Relaxed structures from a DFT study of GaN (P63mc); wurtzite structure, under a constant hydrostatic tension of 2 GPa, in shear on (0001) along [1-100]

They can include metastable forms, forms that only their symmetry keeps from distorting, and reference structures, such as a clean host or a free molecule. Many lattices were held, and may come from another functional.

The crystal (GaN), relaxed in r2SCAN with the lattice free, under a hydrostatic tension of 2 GPa:
{"group": "P6_3mc", "cell": {"a": 3.199, "c": 5.21}, "sites": [["Ga", "2b", "1/3", "2/3", 0.0002], ["N", "2b", "1/3", "2/3", 0.3768]]}

The crystal (GaN), relaxed in r2SCAN with its shear strain held at 1.4% and its other strains free, under a hydrostatic tension of 2 GPa:
{"group": "Cm", "cell": {"a": 5.539, "b": 3.199, "c": 5.211, "beta": 90.8}, "sites": [["Ga", "2a", 0.1662, 0.5, 0.4998], ["Ga", "2a", 0.3328, 0, 0.9998], ["N", "2a", 0.1672, 0.5, 0.1232], ["N", "2a", 0.3338, 0, 0.6232]]}

The crystal (GaN), relaxed in r2SCAN with its shear strain held at 3.5% and its other strains free, under a hydrostatic tension of 2 GPa:
{"group": "Cm", "cell": {"a": 5.535, "b": 3.2, "c": 5.214, "beta": 92.0}, "sites": [["Ga", "2a", 0.1654, 0.5, 0.4997], ["Ga", "2a", 0.332, 0, 0.9997], ["N", "2a", 0.1683, 0.5, 0.1233], ["N", "2a", 0.3343, 0, 0.6233]]}

The crystal (GaN), relaxed in r2SCAN with its shear strain held at 7% and its other strains free, under a hydrostatic tension of 2 GPa:
{"group": "Cm", "cell": {"a": 5.522, "b": 3.203, "c": 5.228, "beta": 94.0}, "sites": [["Ga", "2a", 0.164, 0.5, 0.4993], ["Ga", "2a", 0.3308, 0, 0.9993], ["N", "2a", 0.1705, 0.5, 0.1237], ["N", "2a", 0.3347, 0, 0.6236]]}

The crystal (GaN), relaxed in r2SCAN with its shear strain held at 10.5% and its other strains free, under a hydrostatic tension of 2 GPa:
{"group": "Cm", "cell": {"a": 5.501, "b": 3.207, "c": 5.249, "beta": 95.98}, "sites": [["Ga", "2a", 0.1627, 0.5, 0.4988], ["Ga", "2a", 0.3294, 0, 0.9987], ["N", "2a", 0.1732, 0.5, 0.1245], ["N", "2a", 0.3346, 0, 0.624]]}

The crystal (GaN), relaxed in r2SCAN with its shear strain held at 14% and its other strains free, under a hydrostatic tension of 2 GPa:
{"group": "Cm", "cell": {"a": 5.473, "b": 3.214, "c": 5.277, "beta": 97.94}, "sites": [["Ga", "2a", 0.1611, 0.5, 0.4981], ["Ga", "2a", 0.3282, 0, 0.998], ["N", "2a", 0.1768, 0.5, 0.1255], ["N", "2a", 0.3338, 0, 0.6245]]}

The crystal (GaN), relaxed in r2SCAN with its shear strain held at 17.5% and its other strains free, under a hydrostatic tension of 2 GPa:
{"group": "Cm", "cell": {"a": 5.44, "b": 3.222, "c": 5.312, "beta": 99.88}, "sites": [["Ga", "2a", 0.1596, 0.5, 0.4971], ["Ga", "2a", 0.3268, 0, 0.9971], ["N", "2a", 0.1807, 0.5, 0.1268], ["N", "2a", 0.3328, 0, 0.625]]}

The crystal (GaN), relaxed in r2SCAN with its shear strain held at 21% and its other strains free, under a hydrostatic tension of 2 GPa:
{"group": "Cm", "cell": {"a": 5.405, "b": 3.229, "c": 5.354, "beta": 101.79}, "sites": [["Ga", "2a", 0.1575, 0.5, 0.496], ["Ga", "2a", 0.326, 0, 0.996], ["N", "2a", 0.1856, 0.5, 0.1284], ["N", "2a", 0.3309, 0, 0.6256]]}

The crystal (GaN), relaxed in r2SCAN with its shear strain held at 24.5% and its other strains free, under a hydrostatic tension of 2 GPa:
{"group": "Cm", "cell": {"a": 5.366, "b": 3.236, "c": 5.399, "beta": 103.67}, "sites": [["Ga", "2a", 0.1548, 0.5, 0.4947], ["Ga", "2a", 0.3254, 0, 0.9949], ["N", "2a", 0.1914, 0.5, 0.1304], ["N", "2a", 0.3284, 0, 0.626]]}

The crystal (GaN), relaxed in r2SCAN with its shear strain held at 28% and its other strains free, under a hydrostatic tension of 2 GPa:
{"group": "Cm", "cell": {"a": 5.332, "b": 3.239, "c": 5.452, "beta": 105.52}, "sites": [["Ga", "2a", 0.1515, 0.5, 0.4932], ["Ga", "2a", 0.3249, 0, 0.9933], ["N", "2a", 0.1977, 0.5, 0.1328], ["N", "2a", 0.3259, 0, 0.6267]]}

The crystal (GaN), relaxed in r2SCAN with its shear strain held at 31.5% and its other strains free, under a hydrostatic tension of 2 GPa:
{"group": "Cm", "cell": {"a": 5.301, "b": 3.238, "c": 5.506, "beta": 107.34}, "sites": [["Ga", "2a", 0.1462, 0.5, 0.4914], ["Ga", "2a", 0.3257, 0, 0.9915], ["N", "2a", 0.2055, 0.5, 0.1357], ["N", "2a", 0.3226, 0, 0.6273]]}

The crystal (GaN), relaxed in r2SCAN with its shear strain held at 35% and its other strains free, under a hydrostatic tension of 2 GPa:
{"group": "Cm", "cell": {"a": 5.28, "b": 3.23, "c": 5.569, "beta": 109.11}, "sites": [["Ga", "2a", 0.1707, 0.5, 0.0098], ["Ga", "2a", 0.3628, 0, 0.5097], ["N", "2a", 0.1821, 0.5, 0.3727], ["N", "2a", 0.2844, 0, 0.8618]]}

The crystal (GaN), relaxed in r2SCAN with its shear strain held at 35.88% and its other strains free, under a hydrostatic tension of 2 GPa:
{"group": "Cm", "cell": {"a": 5.277, "b": 3.224, "c": 5.589, "beta": 109.54}, "sites": [["Ga", "2a", 0.1673, 0.5, 0.01], ["Ga", "2a", 0.3682, 0, 0.5095], ["N", "2a", 0.1847, 0.5, 0.3731], ["N", "2a", 0.2798, 0, 0.8614]]}

The crystal (GaN), relaxed in r2SCAN with its shear strain held at 33.43% and its other strains free, under a hydrostatic tension of 2 GPa:
{"group": "Cm", "cell": {"a": 5.287, "b": 3.235, "c": 5.54, "beta": 108.32}, "sites": [["Ga", "2a", 0.1421, 0.5, 0.491], ["Ga", "2a", 0.3272, 0, 0.9909], ["N", "2a", 0.2104, 0.5, 0.1369], ["N", "2a", 0.3203, 0, 0.6273]]}

The crystal (GaN), relaxed in PBEsol with the lattice free, under a hydrostatic tension of 2 GPa:
{"group": "P6_3mc", "cell": {"a": 3.197, "c": 5.209}, "sites": [["Ga", "2b", "1/3", "2/3", 0.0002], ["N", "2b", "1/3", "2/3", 0.3768]]}

The crystal (GaN), relaxed in PBEsol with its shear strain held at 1.4% and its other strains free, under a hydrostatic tension of 2 GPa:
{"group": "Cm", "cell": {"a": 5.537, "b": 3.197, "c": 5.21, "beta": 90.8}, "sites": [["Ga", "2a", 0.1661, 0.5, 0.4998], ["Ga", "2a", 0.3328, 0, 0.9998], ["N", "2a", 0.1672, 0.5, 0.1232], ["N", "2a", 0.3338, 0, 0.6232]]}

The crystal (GaN), relaxed in PBEsol with its shear strain held at 3.5% and its other strains free, under a hydrostatic tension of 2 GPa:
{"group": "Cm", "cell": {"a": 5.533, "b": 3.198, "c": 5.214, "beta": 92.0}, "sites": [["Ga", "2a", 0.1653, 0.5, 0.4997], ["Ga", "2a", 0.332, 0, 0.9997], ["N", "2a", 0.1683, 0.5, 0.1233], ["N", "2a", 0.3343, 0, 0.6233]]}

The crystal (GaN), relaxed in PBEsol with its shear strain held at 7% and its other strains free, under a hydrostatic tension of 2 GPa:
{"group": "Cm", "cell": {"a": 5.52, "b": 3.201, "c": 5.227, "beta": 94.0}, "sites": [["Ga", "2a", 0.164, 0.5, 0.4993], ["Ga", "2a", 0.3307, 0, 0.9993], ["N", "2a", 0.1705, 0.5, 0.1238], ["N", "2a", 0.3348, 0, 0.6236]]}

The crystal (GaN), relaxed in PBEsol with its shear strain held at 10.5% and its other strains free, under a hydrostatic tension of 2 GPa:
{"group": "Cm", "cell": {"a": 5.498, "b": 3.206, "c": 5.248, "beta": 95.98}, "sites": [["Ga", "2a", 0.1626, 0.5, 0.4987], ["Ga", "2a", 0.3294, 0, 0.9987], ["N", "2a", 0.1734, 0.5, 0.1245], ["N", "2a", 0.3347, 0, 0.6241]]}

The crystal (GaN), relaxed in PBEsol with its shear strain held at 14% and its other strains free, under a hydrostatic tension of 2 GPa:
{"group": "Cm", "cell": {"a": 5.47, "b": 3.213, "c": 5.276, "beta": 97.95}, "sites": [["Ga", "2a", 0.161, 0.5, 0.4979], ["Ga", "2a", 0.3281, 0, 0.998], ["N", "2a", 0.177, 0.5, 0.1255], ["N", "2a", 0.334, 0, 0.6246]]}

The crystal (GaN), relaxed in PBEsol with its shear strain held at 17.5% and its other strains free, under a hydrostatic tension of 2 GPa:
{"group": "Cm", "cell": {"a": 5.435, "b": 3.221, "c": 5.31, "beta": 99.88}, "sites": [["Ga", "2a", 0.1593, 0.5, 0.4969], ["Ga", "2a", 0.3268, 0, 0.997], ["N", "2a", 0.1811, 0.5, 0.1269], ["N", "2a", 0.3328, 0, 0.6252]]}

The crystal (GaN), relaxed in PBEsol with its shear strain held at 21% and its other strains free, under a hydrostatic tension of 2 GPa:
{"group": "Cm", "cell": {"a": 5.399, "b": 3.229, "c": 5.351, "beta": 101.8}, "sites": [["Ga", "2a", 0.1571, 0.5, 0.4957], ["Ga", "2a", 0.3257, 0, 0.9959], ["N", "2a", 0.1862, 0.5, 0.1287], ["N", "2a", 0.331, 0, 0.6258]]}

The crystal (GaN), relaxed in PBEsol with its shear strain held at 24.5% and its other strains free, under a hydrostatic tension of 2 GPa:
{"group": "Cm", "cell": {"a": 5.36, "b": 3.235, "c": 5.395, "beta": 103.68}, "sites": [["Ga", "2a", 0.1545, 0.5, 0.4944], ["Ga", "2a", 0.3247, 0, 0.9946], ["N", "2a", 0.1919, 0.5, 0.1308], ["N", "2a", 0.3289, 0, 0.6262]]}

The crystal (GaN), relaxed in PBEsol with its shear strain held at 28% and its other strains free, under a hydrostatic tension of 2 GPa:
{"group": "Cm", "cell": {"a": 5.326, "b": 3.239, "c": 5.445, "beta": 105.54}, "sites": [["Ga", "2a", 0.151, 0.5, 0.4928], ["Ga", "2a", 0.3244, 0, 0.9932], ["N", "2a", 0.1984, 0.5, 0.1332], ["N", "2a", 0.3262, 0, 0.6268]]}

The crystal (GaN), relaxed in PBEsol with its shear strain held at 31.5% and its other strains free, under a hydrostatic tension of 2 GPa:
{"group": "Cm", "cell": {"a": 5.298, "b": 3.238, "c": 5.499, "beta": 107.36}, "sites": [["Ga", "2a", 0.1459, 0.5, 0.4912], ["Ga", "2a", 0.3251, 0, 0.9916], ["N", "2a", 0.206, 0.5, 0.1359], ["N", "2a", 0.323, 0, 0.6273]]}

The crystal (GaN), relaxed in PBEsol with its shear strain held at 35% and its other strains free, under a hydrostatic tension of 2 GPa:
{"group": "Cm", "cell": {"a": 5.276, "b": 3.229, "c": 5.559, "beta": 109.14}, "sites": [["Ga", "2a", 0.1715, 0.5, 0.0101], ["Ga", "2a", 0.3634, 0, 0.5102], ["N", "2a", 0.1814, 0.5, 0.3725], ["N", "2a", 0.2837, 0, 0.8611]]}

The crystal (GaN), relaxed in PBEsol with its shear strain held at 36.75% and its other strains free, under a hydrostatic tension of 2 GPa:
{"group": "Cm", "cell": {"a": 5.288, "b": 3.21, "c": 5.596, "beta": 110.0}, "sites": [["Ga", "2a", 0.1595, 0.5, 0.0102], ["Ga", "2a", 0.3806, 0, 0.5097], ["N", "2a", 0.1904, 0.5, 0.3743], ["N", "2a", 0.2695, 0, 0.8598]]}

The crystal (GaN), relaxed in PBEsol with its shear strain held at 35.88% and its other strains free, under a hydrostatic tension of 2 GPa:
{"group": "Cm", "cell": {"a": 5.275, "b": 3.223, "c": 5.576, "beta": 109.58}, "sites": [["Ga", "2a", 0.1683, 0.5, 0.0104], ["Ga", "2a", 0.3688, 0, 0.5104], ["N", "2a", 0.184, 0.5, 0.373], ["N", "2a", 0.2789, 0, 0.8603]]}

The crystal (GaN), relaxed in PBEsol with its shear strain held at 33.34% and its other strains free, under a hydrostatic tension of 2 GPa:
{"group": "Cm", "cell": {"a": 5.284, "b": 3.234, "c": 5.531, "beta": 108.3}, "sites": [["Ga", "2a", 0.1409, 0.5, 0.4905], ["Ga", "2a", 0.327, 0, 0.9907], ["N", "2a", 0.2115, 0.5, 0.1375], ["N", "2a", 0.3206, 0, 0.6273]]}

The crystal (GaN), relaxed in RPBE with the lattice free, under a hydrostatic tension of 2 GPa:
{"group": "P6_3mc", "cell": {"a": 3.259, "c": 5.308}, "sites": [["Ga", "2b", "1/3", "2/3", 0.0001], ["N", "2b", "1/3", "2/3", 0.3769]]}

The crystal (GaN), relaxed in RPBE with its shear strain held at 1.4% and its other strains free, under a hydrostatic tension of 2 GPa:
{"group": "Cm", "cell": {"a": 5.644, "b": 3.259, "c": 5.309, "beta": 90.8}, "sites": [["Ga", "2a", 0.1662, 0.5, 0.4999], ["Ga", "2a", 0.3328, 0, 0.9999], ["N", "2a", 0.1672, 0.5, 0.1231], ["N", "2a", 0.3337, 0, 0.6231]]}

The crystal (GaN), relaxed in RPBE with its shear strain held at 3.5% and its other strains free, under a hydrostatic tension of 2 GPa:
{"group": "Cm", "cell": {"a": 5.64, "b": 3.26, "c": 5.313, "beta": 92.0}, "sites": [["Ga", "2a", 0.1655, 0.5, 0.4998], ["Ga", "2a", 0.3322, 0, 0.9998], ["N", "2a", 0.1681, 0.5, 0.1232], ["N", "2a", 0.3342, 0, 0.6232]]}

The crystal (GaN), relaxed in RPBE with its shear strain held at 7% and its other strains free, under a hydrostatic tension of 2 GPa:
{"group": "Cm", "cell": {"a": 5.628, "b": 3.263, "c": 5.327, "beta": 94.0}, "sites": [["Ga", "2a", 0.1644, 0.5, 0.4995], ["Ga", "2a", 0.331, 0, 0.9995], ["N", "2a", 0.1701, 0.5, 0.1235], ["N", "2a", 0.3345, 0, 0.6234]]}

The crystal (GaN), relaxed in RPBE with its shear strain held at 10.5% and its other strains free, under a hydrostatic tension of 2 GPa:
{"group": "Cm", "cell": {"a": 5.608, "b": 3.268, "c": 5.35, "beta": 95.98}, "sites": [["Ga", "2a", 0.1632, 0.5, 0.499], ["Ga", "2a", 0.3298, 0, 0.999], ["N", "2a", 0.1727, 0.5, 0.1242], ["N", "2a", 0.3343, 0, 0.6238]]}

The crystal (GaN), relaxed in RPBE with its shear strain held at 14% and its other strains free, under a hydrostatic tension of 2 GPa:
{"group": "Cm", "cell": {"a": 5.58, "b": 3.274, "c": 5.381, "beta": 97.94}, "sites": [["Ga", "2a", 0.162, 0.5, 0.4982], ["Ga", "2a", 0.3285, 0, 0.9983], ["N", "2a", 0.1759, 0.5, 0.1251], ["N", "2a", 0.3335, 0, 0.6244]]}

The crystal (GaN), relaxed in RPBE with its shear strain held at 17.5% and its other strains free, under a hydrostatic tension of 2 GPa:
{"group": "Cm", "cell": {"a": 5.548, "b": 3.282, "c": 5.42, "beta": 99.87}, "sites": [["Ga", "2a", 0.1607, 0.5, 0.4974], ["Ga", "2a", 0.3272, 0, 0.9974], ["N", "2a", 0.1797, 0.5, 0.1264], ["N", "2a", 0.3324, 0, 0.6249]]}

The crystal (GaN), relaxed in RPBE with its shear strain held at 21% and its other strains free, under a hydrostatic tension of 2 GPa:
{"group": "Cm", "cell": {"a": 5.515, "b": 3.289, "c": 5.461, "beta": 101.78}, "sites": [["Ga", "2a", 0.1591, 0.5, 0.4964], ["Ga", "2a", 0.3261, 0, 0.9965], ["N", "2a", 0.1842, 0.5, 0.1277], ["N", "2a", 0.3306, 0, 0.6254]]}

The crystal (GaN), relaxed in RPBE with its shear strain held at 24.5% and its other strains free, under a hydrostatic tension of 2 GPa:
{"group": "Cm", "cell": {"a": 5.483, "b": 3.295, "c": 5.511, "beta": 103.65}, "sites": [["Ga", "2a", 0.1569, 0.5, 0.4953], ["Ga", "2a", 0.3253, 0, 0.9954], ["N", "2a", 0.1893, 0.5, 0.1294], ["N", "2a", 0.3284, 0, 0.6259]]}

The crystal (GaN), relaxed in RPBE with its shear strain held at 28% and its other strains free, under a hydrostatic tension of 2 GPa:
{"group": "Cm", "cell": {"a": 5.448, "b": 3.3, "c": 5.566, "beta": 105.49}, "sites": [["Ga", "2a", 0.1542, 0.5, 0.494], ["Ga", "2a", 0.3248, 0, 0.9942], ["N", "2a", 0.1952, 0.5, 0.1313], ["N", "2a", 0.3258, 0, 0.6265]]}

The crystal (GaN), relaxed in RPBE with its shear strain held at 31.5% and its other strains free, under a hydrostatic tension of 2 GPa:
{"group": "Cm", "cell": {"a": 5.42, "b": 3.299, "c": 5.627, "beta": 107.29}, "sites": [["Ga", "2a", 0.1502, 0.5, 0.4927], ["Ga", "2a", 0.3252, 0, 0.9927], ["N", "2a", 0.202, 0.5, 0.1335], ["N", "2a", 0.3227, 0, 0.6271]]}

The crystal (GaN), relaxed in RPBE with its shear strain held at 35% and its other strains free, under a hydrostatic tension of 2 GPa:
{"group": "Cm", "cell": {"a": 5.401, "b": 3.291, "c": 5.697, "beta": 109.03}, "sites": [["Ga", "2a", 0.1696, 0.5, 0.0084], ["Ga", "2a", 0.3607, 0, 0.5073], ["N", "2a", 0.1828, 0.5, 0.3734], ["N", "2a", 0.2869, 0, 0.8649]]}

The crystal (GaN), relaxed in RPBE with its shear strain held at 32.97% and its other strains free, under a hydrostatic tension of 2 GPa:
{"group": "Cm", "cell": {"a": 5.409, "b": 3.297, "c": 5.656, "beta": 108.02}, "sites": [["Ga", "2a", 0.1464, 0.5, 0.4926], ["Ga", "2a", 0.3267, 0, 0.9923], ["N", "2a", 0.206, 0.5, 0.1343], ["N", "2a", 0.3208, 0, 0.6269]]}
